Relaxed structures from a DFT study of cyclo[C(CH2CH3)CH2CH2CHCH] adsorbed on Rh(211)

They can include metastable forms and reference structures, such as a clean host or a free molecule. Learned potentials proposed many of the starting structures, and made any amorphous part.

A slab (C7H11Rh72), relaxed in rev-vdW-DF2 with the first 36 atoms held:
90
Lattice="10.4379 0 0 -2.0876 10.227 0 0 0 25" pbc="T T F"
Rh 9.394 0.852 6
Rh 7.307 2.557 6
Rh 5.219 4.261 6
Rh 3.131 5.966 6
Rh 1.044 7.67 6
Rh -1.044 9.375 6
Rh 3.479 0 6.778
Rh 1.392 1.704 6.778
Rh -0.696 3.409 6.778
Rh 7.654 5.114 6.778
Rh 5.567 6.818 6.778
Rh 3.479 8.523 6.778
Rh 5.915 0.852 7.556
Rh 3.827 2.557 7.556
Rh 1.74 4.261 7.556
Rh -0.348 5.966 7.556
Rh 8.002 7.67 7.556
Rh 5.915 9.375 7.556
Rh 0 0 8.334
Rh 8.35 1.704 8.334
Rh 6.263 3.409 8.334
Rh 4.175 5.114 8.334
Rh 2.088 6.818 8.334
Rh 0 8.523 8.334
Rh 2.436 0.852 9.112
Rh 0.348 2.557 9.112
Rh 8.698 4.261 9.112
Rh 6.611 5.966 9.112
Rh 4.523 7.67 9.112
Rh 2.436 9.375 9.112
Rh 6.959 0 9.89
Rh 4.871 1.704 9.89
Rh 2.783 3.409 9.89
Rh 0.696 5.114 9.89
Rh -1.392 6.818 9.89
Rh 6.959 8.523 9.89
Rh 9.383 0.839 10.657
Rh 7.295 2.543 10.654
Rh 5.209 4.242 10.655
Rh 3.12 5.952 10.656
Rh 1.027 7.656 10.656
Rh -1.056 9.361 10.654
Rh 1.372 1.684 11.399
Rh 9.725 3.387 11.399
Rh 7.641 5.09 11.398
Rh 5.551 6.793 11.393
Rh 3.458 8.501 11.396
Rh 1.373 10.211 11.395
Rh 5.909 0.855 12.178
Rh 3.812 2.572 12.207
Rh 1.745 4.27 12.188
Rh -0.331 5.953 12.216
Rh 8.008 7.661 12.182
Rh 5.916 9.373 12.173
Rh 8.345 1.7 13.043
Rh 6.263 3.41 13.043
Rh 4.178 5.112 13.022
Rh 2.086 6.817 13.032
Rh 0.006 8.526 13.031
Rh 8.349 10.223 13.044
Rh 2.432 0.828 13.698
Rh 0.325 2.535 13.685
Rh 8.676 4.247 13.7
Rh 6.599 5.958 13.691
Rh 4.518 7.664 13.689
Rh 2.43 9.364 13.694
Rh 4.851 1.648 14.414
Rh 9.005 6.806 14.416
Rh 6.911 8.482 14.411
Rh 4.837 10.18 14.415
Rh 2.754 3.355 14.462
Rh 0.642 5.069 14.498
H 4.238 5.702 15.852
H 2.341 7.134 16.068
H -0.925 7.402 16.313
C 1.588 4.013 16.445
C 3.031 3.968 16.452
C 1.093 5.377 16.547
H 0.964 3.153 16.701
C 3.563 5.38 16.665
C 2.308 6.285 16.771
H 3.544 3.126 16.93
H -0.943 4.929 17.101
C -0.145 5.633 17.387
C -0.662 7.066 17.352
H 4.161 5.415 17.591
H 0.093 7.79 17.694
H 2.235 6.722 17.784
H 8.87 7.184 17.962
H 0.123 5.391 18.437

A slab (C7H11Rh72), relaxed in rev-vdW-DF2 with the first 36 atoms held:
90
Lattice="10.4379 0 0 -2.0876 10.227 0 0 0 25" pbc="T T F"
Rh 9.394 0.852 6
Rh 7.307 2.557 6
Rh 5.219 4.261 6
Rh 3.131 5.966 6
Rh 1.044 7.67 6
Rh -1.044 9.375 6
Rh 3.479 0 6.778
Rh 1.392 1.704 6.778
Rh -0.696 3.409 6.778
Rh 7.654 5.114 6.778
Rh 5.567 6.818 6.778
Rh 3.479 8.523 6.778
Rh 5.915 0.852 7.556
Rh 3.827 2.557 7.556
Rh 1.74 4.261 7.556
Rh -0.348 5.966 7.556
Rh 8.002 7.67 7.556
Rh 5.915 9.375 7.556
Rh 0 0 8.334
Rh 8.35 1.704 8.334
Rh 6.263 3.409 8.334
Rh 4.175 5.114 8.334
Rh 2.088 6.818 8.334
Rh 0 8.523 8.334
Rh 2.436 0.852 9.112
Rh 0.348 2.557 9.112
Rh 8.698 4.261 9.112
Rh 6.611 5.966 9.112
Rh 4.523 7.67 9.112
Rh 2.436 9.375 9.112
Rh 6.959 0 9.89
Rh 4.871 1.704 9.89
Rh 2.783 3.409 9.89
Rh 0.696 5.114 9.89
Rh -1.392 6.818 9.89
Rh 6.959 8.523 9.89
Rh 9.383 0.839 10.657
Rh 7.295 2.543 10.654
Rh 5.209 4.242 10.654
Rh 3.12 5.952 10.655
Rh 1.027 7.656 10.657
Rh -1.058 9.36 10.656
Rh 1.372 1.684 11.399
Rh 9.724 3.388 11.398
Rh 7.64 5.09 11.398
Rh 5.552 6.793 11.393
Rh 3.457 8.501 11.396
Rh 1.373 10.213 11.395
Rh 5.909 0.856 12.178
Rh 3.808 2.574 12.208
Rh 1.746 4.268 12.188
Rh -0.337 5.959 12.22
Rh 8.011 7.66 12.19
Rh 5.917 9.371 12.174
Rh 8.343 1.698 13.04
Rh 6.261 3.409 13.042
Rh 4.179 5.113 13.02
Rh 2.084 6.817 13.028
Rh 0.009 8.53 13.03
Rh -2.086 10.223 13.045
Rh 2.433 0.833 13.7
Rh 0.326 2.53 13.683
Rh 8.672 4.241 13.695
Rh 6.595 5.96 13.69
Rh 4.516 7.663 13.69
Rh 2.43 9.366 13.694
Rh 4.851 1.65 14.414
Rh 9.008 6.802 14.433
Rh 6.905 8.487 14.411
Rh 4.836 10.181 14.414
Rh 2.765 3.374 14.472
Rh 0.628 5.041 14.482
H 4.117 5.877 15.809
H 2.118 7.143 16.072
H 8.623 6.479 16.332
C 1.658 3.954 16.456
C 3.092 4.044 16.452
C 1.033 5.27 16.535
C 3.494 5.501 16.641
H 1.109 3.046 16.715
C 2.162 6.287 16.766
H 3.697 3.255 16.911
H -0.424 7.542 16.896
C -1.042 6.666 17.139
H -0.852 4.512 17.256
C -0.217 5.404 17.385
H 4.108 5.602 17.552
H 2.053 6.703 17.785
H 8.766 6.926 18.003
H 0.117 5.402 18.443

A slab (C7H11Rh72), relaxed in rev-vdW-DF2 with the first 36 atoms held:
90
Lattice="10.4379 0 0 -2.0876 10.227 0 0 0 25" pbc="T T F"
Rh 9.394 0.852 6
Rh 7.307 2.557 6
Rh 5.219 4.261 6
Rh 3.131 5.966 6
Rh 1.044 7.67 6
Rh -1.044 9.375 6
Rh 3.479 0 6.778
Rh 1.392 1.704 6.778
Rh -0.696 3.409 6.778
Rh 7.654 5.114 6.778
Rh 5.567 6.818 6.778
Rh 3.479 8.523 6.778
Rh 5.915 0.852 7.556
Rh 3.827 2.557 7.556
Rh 1.74 4.261 7.556
Rh -0.348 5.966 7.556
Rh 8.002 7.67 7.556
Rh 5.915 9.375 7.556
Rh 0 0 8.334
Rh 8.35 1.704 8.334
Rh 6.263 3.409 8.334
Rh 4.175 5.114 8.334
Rh 2.088 6.818 8.334
Rh 0 8.523 8.334
Rh 2.436 0.852 9.112
Rh 0.348 2.557 9.112
Rh 8.698 4.261 9.112
Rh 6.611 5.966 9.112
Rh 4.523 7.67 9.112
Rh 2.436 9.375 9.112
Rh 6.959 0 9.89
Rh 4.871 1.704 9.89
Rh 2.783 3.409 9.89
Rh 0.696 5.114 9.89
Rh -1.392 6.818 9.89
Rh 6.959 8.523 9.89
Rh 9.382 0.838 10.657
Rh 7.296 2.544 10.658
Rh 5.208 4.245 10.654
Rh 3.121 5.95 10.652
Rh 1.031 7.657 10.656
Rh -1.06 9.362 10.66
Rh 1.37 1.685 11.4
Rh 9.725 3.391 11.4
Rh 7.635 5.093 11.399
Rh 5.553 6.795 11.399
Rh 3.461 8.497 11.398
Rh 1.372 10.209 11.395
Rh 5.914 0.853 12.176
Rh 3.816 2.559 12.184
Rh 1.738 4.268 12.189
Rh -0.348 5.972 12.184
Rh 8.016 7.652 12.207
Rh 5.921 9.37 12.183
Rh 0 0.001 13.047
Rh 8.349 1.705 13.044
Rh 6.263 3.409 13.047
Rh 4.168 5.114 13.026
Rh 2.083 6.812 13.034
Rh 0.007 8.529 13.025
Rh 2.429 0.84 13.694
Rh 0.34 2.554 13.701
Rh 8.683 4.252 13.694
Rh 6.585 5.954 13.696
Rh 4.51 7.66 13.695
Rh 2.429 9.366 13.692
Rh 4.84 1.651 14.413
Rh 2.773 3.363 14.424
Rh 6.898 8.486 14.414
Rh 4.83 10.184 14.415
Rh 0.649 5.072 14.474
Rh 9.022 6.807 14.477
H 3.307 4.286 16.174
H 0.353 7.902 16.19
H 2.638 6.657 16.347
C -0.109 6.915 16.285
H 8.182 4.647 16.476
C 0.704 5.709 16.483
C 8.961 6.69 16.617
H -0.098 3.685 16.942
C 2.118 5.933 16.999
H 8.314 7.496 16.975
C 8.796 5.272 17.148
C 2.969 4.683 17.171
C -0.194 4.732 17.267
H 2.442 3.876 17.699
H 3.904 4.902 17.708
H 2.019 6.425 17.99
H 8.282 5.277 18.123
H 0.13 4.765 18.326

A slab (C7H11Rh72), relaxed in rev-vdW-DF2 with the first 36 atoms held:
90
Lattice="10.4379 0 0 -2.0876 10.227 0 0 0 25" pbc="T T F"
Rh 9.394 0.852 6
Rh 7.307 2.557 6
Rh 5.219 4.261 6
Rh 3.131 5.966 6
Rh 1.044 7.67 6
Rh -1.044 9.375 6
Rh 3.479 0 6.778
Rh 1.392 1.704 6.778
Rh -0.696 3.409 6.778
Rh 7.654 5.114 6.778
Rh 5.567 6.818 6.778
Rh 3.479 8.523 6.778
Rh 5.915 0.852 7.556
Rh 3.827 2.557 7.556
Rh 1.74 4.261 7.556
Rh -0.348 5.966 7.556
Rh 8.002 7.67 7.556
Rh 5.915 9.375 7.556
Rh 0 0 8.334
Rh 8.35 1.704 8.334
Rh 6.263 3.409 8.334
Rh 4.175 5.114 8.334
Rh 2.088 6.818 8.334
Rh 0 8.523 8.334
Rh 2.436 0.852 9.112
Rh 0.348 2.557 9.112
Rh 8.698 4.261 9.112
Rh 6.611 5.966 9.112
Rh 4.523 7.67 9.112
Rh 2.436 9.375 9.112
Rh 6.959 0 9.89
Rh 4.871 1.704 9.89
Rh 2.783 3.409 9.89
Rh 0.696 5.114 9.89
Rh -1.392 6.818 9.89
Rh 6.959 8.523 9.89
Rh 9.382 0.838 10.655
Rh 7.295 2.543 10.657
Rh 5.208 4.245 10.655
Rh 3.122 5.947 10.656
Rh 1.033 7.658 10.655
Rh -1.059 9.362 10.655
Rh 1.372 1.686 11.397
Rh 9.724 3.387 11.396
Rh 7.637 5.09 11.399
Rh 5.555 6.795 11.397
Rh 3.463 8.5 11.395
Rh 1.37 10.207 11.395
Rh 5.911 0.854 12.175
Rh 3.811 2.566 12.195
Rh 1.72 4.275 12.204
Rh -0.342 5.971 12.184
Rh 8.019 7.667 12.198
Rh 5.918 9.37 12.179
Rh 8.347 1.7 13.045
Rh 6.256 3.408 13.043
Rh 4.177 5.122 13.033
Rh 2.089 6.819 13.022
Rh -0.003 8.52 13.03
Rh -2.087 10.224 13.045
Rh 2.432 0.837 13.695
Rh 0.338 2.528 13.689
Rh 8.673 4.237 13.683
Rh 6.6 5.962 13.702
Rh 4.516 7.662 13.694
Rh 2.432 9.368 13.692
Rh 4.845 1.648 14.417
Rh 2.779 3.371 14.424
Rh 6.913 8.493 14.418
Rh 4.836 10.183 14.415
Rh 0.668 5.041 14.492
Rh 9.019 6.755 14.466
H 0.669 8.492 15.925
H 2.5 6.964 16.016
H 2.705 3.845 16.436
H 0.428 2.573 16.527
C -0.308 5.469 16.497
C -0.717 6.863 16.455
C 1.121 5.337 16.558
H 9.432 4.66 16.719
C 0.527 7.72 16.702
C 1.719 6.729 16.759
H 8.787 7.146 16.961
C 1.84 4.134 17.119
C 0.987 2.905 17.418
H 1.62 2.067 17.74
H 2.212 6.764 17.748
H 0.415 8.261 17.657
H 2.38 4.45 18.033
H 0.265 3.117 18.222

A slab (C7H11Rh72), relaxed in rev-vdW-DF2 with the first 36 atoms held:
90
Lattice="10.4379 0 0 -2.0876 10.227 0 0 0 25" pbc="T T F"
Rh 9.394 0.852 6
Rh 7.307 2.557 6
Rh 5.219 4.261 6
Rh 3.131 5.966 6
Rh 1.044 7.67 6
Rh -1.044 9.375 6
Rh 3.479 0 6.778
Rh 1.392 1.704 6.778
Rh -0.696 3.409 6.778
Rh 7.654 5.114 6.778
Rh 5.567 6.818 6.778
Rh 3.479 8.523 6.778
Rh 5.915 0.852 7.556
Rh 3.827 2.557 7.556
Rh 1.74 4.261 7.556
Rh -0.348 5.966 7.556
Rh 8.002 7.67 7.556
Rh 5.915 9.375 7.556
Rh 0 0 8.334
Rh 8.35 1.704 8.334
Rh 6.263 3.409 8.334
Rh 4.175 5.114 8.334
Rh 2.088 6.818 8.334
Rh 0 8.523 8.334
Rh 2.436 0.852 9.112
Rh 0.348 2.557 9.112
Rh 8.698 4.261 9.112
Rh 6.611 5.966 9.112
Rh 4.523 7.67 9.112
Rh 2.436 9.375 9.112
Rh 6.959 0 9.89
Rh 4.871 1.704 9.89
Rh 2.783 3.409 9.89
Rh 0.696 5.114 9.89
Rh -1.392 6.818 9.89
Rh 6.959 8.523 9.89
Rh 9.378 0.84 10.656
Rh 7.291 2.544 10.657
Rh 5.207 4.248 10.658
Rh 3.119 5.951 10.656
Rh 1.034 7.654 10.655
Rh -1.054 9.361 10.654
Rh 1.373 1.686 11.395
Rh 9.72 3.392 11.399
Rh 7.636 5.095 11.398
Rh 5.546 6.799 11.398
Rh 3.464 8.5 11.399
Rh 1.374 10.2 11.399
Rh 5.927 0.84 12.199
Rh 3.83 2.555 12.177
Rh 1.733 4.264 12.179
Rh -0.35 5.975 12.186
Rh 8.001 7.674 12.177
Rh 5.93 9.358 12.205
Rh 0.006 0.009 13.022
Rh 8.353 1.71 13.031
Rh 6.262 3.41 13.045
Rh 4.175 5.114 13.048
Rh 2.076 6.816 13.041
Rh -0.008 8.515 13.038
Rh 2.425 0.848 13.693
Rh 0.341 2.549 13.695
Rh 8.691 4.264 13.701
Rh 6.592 5.96 13.688
Rh 4.498 7.654 13.693
Rh 2.417 9.365 13.696
Rh 4.819 1.668 14.418
Rh 2.747 3.366 14.415
Rh 0.668 5.062 14.417
Rh 4.818 10.196 14.43
Rh 8.979 6.777 14.474
Rh 6.953 8.543 14.486
H 9.286 1.24 16.05
H -1.611 9.635 16.143
C 8.244 8.722 16.287
C 8.873 7.419 16.47
H 5.095 9.978 16.451
H 5.796 6.771 16.57
C 6.856 8.692 16.635
H -0.507 7.404 16.765
H 7.822 5.522 16.919
C 8.875 1.01 17.047
C 6.057 9.898 17.062
C 6.528 7.308 17.198
H 8.189 1.826 17.314
C 7.886 6.562 17.271
H 9.705 1.007 17.77
H 5.647 9.702 18.072
H 6.067 7.406 18.196
H 8.238 6.52 18.318
